Relaxed structures: P4/nmm Bi2OS2(001) on Fm-3m CaF2(111)

5 cells of Bi2OS2(001) on 6 of CaF2(111), with [100] along [10-1]; the film is strained by +0.9% and −2.9% in the plane and +0.9% along its normal. The learned potential PET-MAD placed the film on the substrate, for up to three pairs of terminations. DFT then relaxed up to 6 Å on each side of the interface, with the rest of the substrate held and the rest of the film rigid, and the same atoms of each slab alone.

The interface (40 Bi, 36 Ca, 72 F, 20 O and 40 S atoms), relaxed in r2SCAN+rVV10:
208
Lattice="3.8374 0 0 0 19.9395 0 0 0 60.48" pbc="T T F"
F 0.004 0.002 7.77
F 1.923 3.325 7.77
F 0.004 6.649 7.77
F 1.923 9.972 7.77
F 0.004 13.295 7.77
F 1.923 16.618 7.77
Ca 1.921 1.106 8.579
Ca 0.002 4.429 8.579
Ca 1.921 7.752 8.579
Ca 0.002 11.076 8.579
Ca 1.921 14.399 8.579
Ca 0.002 17.722 8.579
F 0.004 2.216 9.37
F 1.923 5.539 9.37
F 0.004 8.862 9.37
F 1.923 12.185 9.37
F 0.004 15.509 9.37
F 1.923 18.832 9.37
F 1.919 1.107 10.912
F 0 4.431 10.912
F 1.919 7.754 10.912
F 0 11.077 10.912
F 1.919 14.4 10.912
F 0 17.724 10.912
Ca 3.834 2.215 11.696
Ca 1.915 5.538 11.696
Ca 3.834 8.861 11.696
Ca 1.915 12.185 11.696
Ca 3.834 15.508 11.696
Ca 1.915 18.831 11.696
F 0 -0.002 12.484
F 1.919 3.322 12.484
F 0 6.645 12.484
F 1.919 9.968 12.484
F 0 13.291 12.484
F 1.919 16.615 12.484
F 0 2.216 14.056
F 1.919 5.539 14.056
F 0 8.862 14.056
F 1.919 12.185 14.056
F 0 15.508 14.056
F 1.919 18.832 14.056
Ca 0 0 14.839
Ca 1.919 3.323 14.839
Ca 0 6.646 14.839
Ca 1.919 9.97 14.839
Ca 0 13.293 14.839
Ca 1.919 16.616 14.839
F 1.919 1.108 15.622
F 0 4.431 15.622
F 1.919 7.754 15.622
F 0 11.077 15.622
F 1.919 14.401 15.622
F 0 17.724 15.622
F 0 0 17.189
F 1.919 3.323 17.189
F 0 6.646 17.189
F 1.919 9.97 17.189
F 0 13.293 17.189
F 1.919 16.616 17.189
Ca 1.919 1.108 17.972
Ca 0 4.431 17.972
Ca 1.919 7.754 17.972
Ca 0 11.077 17.972
Ca 1.919 14.401 17.972
Ca 0 17.724 17.972
F 0 2.216 18.755
F 1.919 5.539 18.755
F 0 8.862 18.755
F 1.919 12.185 18.755
F 0 15.508 18.755
F 1.919 18.832 18.755
F 1.918 1.123 20.304
F 3.837 4.451 20.328
F 1.919 7.762 20.35
F 0 11.06 20.348
F 1.918 14.382 20.315
F 3.836 17.715 20.299
Ca 3.837 2.22 21.07
Ca 1.918 5.555 21.133
Ca 0 8.857 21.149
Ca 1.918 12.187 21.139
Ca 3.836 15.491 21.079
Ca 1.917 18.832 21.061
F 1.916 16.615 21.831
F 3.836 19.935 21.826
F 1.918 3.335 21.875
F 0 13.29 21.906
F 3.837 6.642 21.954
F 1.919 9.968 21.961
F 3.836 2.164 23.373
F 3.832 15.522 23.388
F 1.917 18.851 23.362
F 1.919 5.535 23.508
F 3.837 8.831 23.526
F 1.921 12.242 23.491
Ca 1.919 16.655 24.122
Ca 1.923 3.251 24.171
Ca 3.83 19.933 24.156
Ca 3.831 6.591 24.343
Ca 1.925 9.987 24.279
Ca 3.831 13.363 24.291
F 0.005 17.744 24.876
F 1.906 1.04 24.985
F 0.009 4.283 24.966
F 0.012 11.152 25.003
F 1.903 14.538 25.037
F 1.906 7.739 25.178
S 3.736 13.692 27.628
S 3.735 1.756 27.698
S 3.732 5.788 27.667
S 3.729 9.706 27.744
S 3.729 17.697 28.031
Bi 1.793 3.764 28.055
Bi 1.81 7.747 28.11
Bi 1.797 11.707 28.073
Bi 1.802 15.685 28.097
Bi 1.804 19.712 28.124
S 1.803 3.755 30.531
S 1.804 7.727 30.614
S 1.804 11.729 30.554
S 1.804 15.658 30.583
S 1.804 19.741 30.608
Bi 3.723 1.752 31.93
Bi 3.723 5.74 31.93
Bi 3.723 9.728 31.93
Bi 3.723 13.716 31.93
Bi 3.723 17.704 31.93
O 1.803 1.752 33.218
O 3.724 3.746 33.179
O 1.803 5.74 33.218
O 3.724 7.734 33.179
O 1.803 9.728 33.218
O 3.724 11.722 33.179
O 1.803 13.716 33.218
O 3.724 15.71 33.179
O 1.803 17.704 33.218
O 3.724 19.698 33.179
Bi 1.805 3.746 34.468
Bi 1.805 7.734 34.468
Bi 1.805 11.722 34.468
Bi 1.805 15.71 34.468
Bi 1.805 19.698 34.468
S 3.722 1.753 35.843
S 3.722 5.741 35.843
S 3.722 9.729 35.843
S 3.722 13.716 35.843
S 3.722 17.704 35.843
Bi 3.72 1.753 38.352
Bi 3.72 5.741 38.352
Bi 3.72 9.729 38.352
Bi 3.72 13.716 38.352
Bi 3.72 17.704 38.352
S 1.802 3.745 38.751
S 1.802 7.733 38.751
S 1.802 11.721 38.751
S 1.802 15.709 38.751
S 1.802 19.697 38.751
S 3.726 1.751 41.703
S 3.726 5.739 41.703
S 3.726 9.727 41.703
S 3.726 13.715 41.703
S 3.726 17.703 41.703
Bi 1.807 3.746 42.104
Bi 1.807 7.734 42.104
Bi 1.807 11.722 42.104
Bi 1.807 15.71 42.104
Bi 1.807 19.698 42.104
S 1.804 3.746 44.612
S 1.804 7.734 44.612
S 1.804 11.722 44.612
S 1.804 15.71 44.612
S 1.804 19.698 44.612
Bi 3.723 1.752 45.982
Bi 3.723 5.74 45.982
Bi 3.723 9.728 45.982
Bi 3.723 13.716 45.982
Bi 3.723 17.704 45.982
O 3.724 3.746 47.23
O 3.724 7.734 47.23
O 3.724 11.722 47.23
O 3.724 15.71 47.23
O 3.724 19.698 47.23
O 1.803 1.752 47.27
O 1.803 5.74 47.27
O 1.803 9.728 47.27
O 1.803 13.716 47.27
O 1.803 17.704 47.27
Bi 1.805 3.746 48.52
Bi 1.805 7.734 48.52
Bi 1.805 11.722 48.52
Bi 1.805 15.71 48.52
Bi 1.805 19.698 48.52
S 3.724 1.754 49.872
S 3.724 5.742 49.872
S 3.724 9.73 49.872
S 3.724 13.718 49.872
S 3.724 17.706 49.872
Bi 3.717 1.754 52.364
Bi 3.717 5.742 52.364
Bi 3.717 9.73 52.364
Bi 3.717 13.718 52.364
Bi 3.717 17.706 52.364
S 1.808 3.748 52.751
S 1.808 7.736 52.751
S 1.808 11.724 52.751
S 1.808 15.712 52.751
S 1.808 19.7 52.751

The strained slab of P4/nmm Bi2OS2(001) alone (40 Bi, 20 O and 40 S atoms), relaxed in r2SCAN+rVV10:
100
Lattice="3.8374 0 0 0 19.9395 0 0 0 38.4" pbc="T T F"
S 3.728 1.751 6.671
S 3.728 5.739 6.67
S 3.728 9.727 6.67
S 3.728 13.715 6.672
S 3.728 17.702 6.67
Bi 1.801 3.746 7.058
Bi 1.802 7.734 7.057
Bi 1.802 11.722 7.059
Bi 1.802 15.71 7.06
Bi 1.801 19.697 7.059
S 1.804 3.744 9.546
S 1.804 7.732 9.544
S 1.804 11.721 9.547
S 1.804 15.708 9.548
S 1.803 19.696 9.547
Bi 3.724 1.75 10.905
Bi 3.724 5.738 10.905
Bi 3.724 9.726 10.905
Bi 3.724 13.714 10.905
Bi 3.724 17.702 10.905
O 1.804 1.75 12.193
O 3.724 3.744 12.153
O 1.804 5.738 12.193
O 3.724 7.731 12.153
O 1.804 9.726 12.193
O 3.724 11.719 12.153
O 1.804 13.714 12.193
O 3.724 15.707 12.153
O 1.804 17.702 12.193
O 3.724 19.695 12.153
Bi 1.806 3.744 13.443
Bi 1.806 7.732 13.443
Bi 1.806 11.72 13.443
Bi 1.806 15.708 13.443
Bi 1.806 19.696 13.443
S 3.723 1.75 14.818
S 3.723 5.738 14.818
S 3.723 9.726 14.818
S 3.723 13.714 14.818
S 3.723 17.702 14.818
Bi 3.721 1.75 17.326
Bi 3.721 5.738 17.326
Bi 3.721 9.726 17.326
Bi 3.721 13.714 17.326
Bi 3.721 17.702 17.326
S 1.803 3.743 17.726
S 1.803 7.731 17.726
S 1.803 11.719 17.726
S 1.803 15.706 17.726
S 1.803 19.694 17.726
S 3.727 1.749 20.678
S 3.727 5.737 20.678
S 3.727 9.725 20.678
S 3.727 13.713 20.678
S 3.727 17.701 20.678
Bi 1.808 3.744 21.078
Bi 1.808 7.732 21.078
Bi 1.808 11.72 21.078
Bi 1.808 15.708 21.078
Bi 1.808 19.696 21.078
S 1.805 3.744 23.587
S 1.805 7.731 23.587
S 1.805 11.719 23.587
S 1.805 15.707 23.587
S 1.805 19.695 23.587
Bi 3.724 1.75 24.957
Bi 3.724 5.738 24.957
Bi 3.724 9.726 24.957
Bi 3.724 13.714 24.957
Bi 3.724 17.702 24.957
O 1.804 1.75 26.245
O 3.724 3.744 26.205
O 1.804 5.738 26.245
O 3.724 7.731 26.205
O 1.804 9.726 26.245
O 3.724 11.719 26.205
O 1.804 13.714 26.245
O 3.724 15.707 26.205
O 1.804 17.702 26.245
O 3.724 19.695 26.205
Bi 1.806 3.744 27.494
Bi 1.806 7.732 27.494
Bi 1.806 11.72 27.494
Bi 1.806 15.708 27.494
Bi 1.806 19.696 27.494
S 3.725 1.752 28.847
S 3.725 5.74 28.847
S 3.725 9.728 28.847
S 3.725 13.716 28.847
S 3.725 17.704 28.847
Bi 3.718 1.752 31.339
Bi 3.718 5.74 31.339
Bi 3.718 9.728 31.339
Bi 3.718 13.716 31.339
Bi 3.718 17.704 31.339
S 1.809 3.746 31.726
S 1.809 7.734 31.726
S 1.809 11.722 31.726
S 1.809 15.71 31.726
S 1.809 19.698 31.726
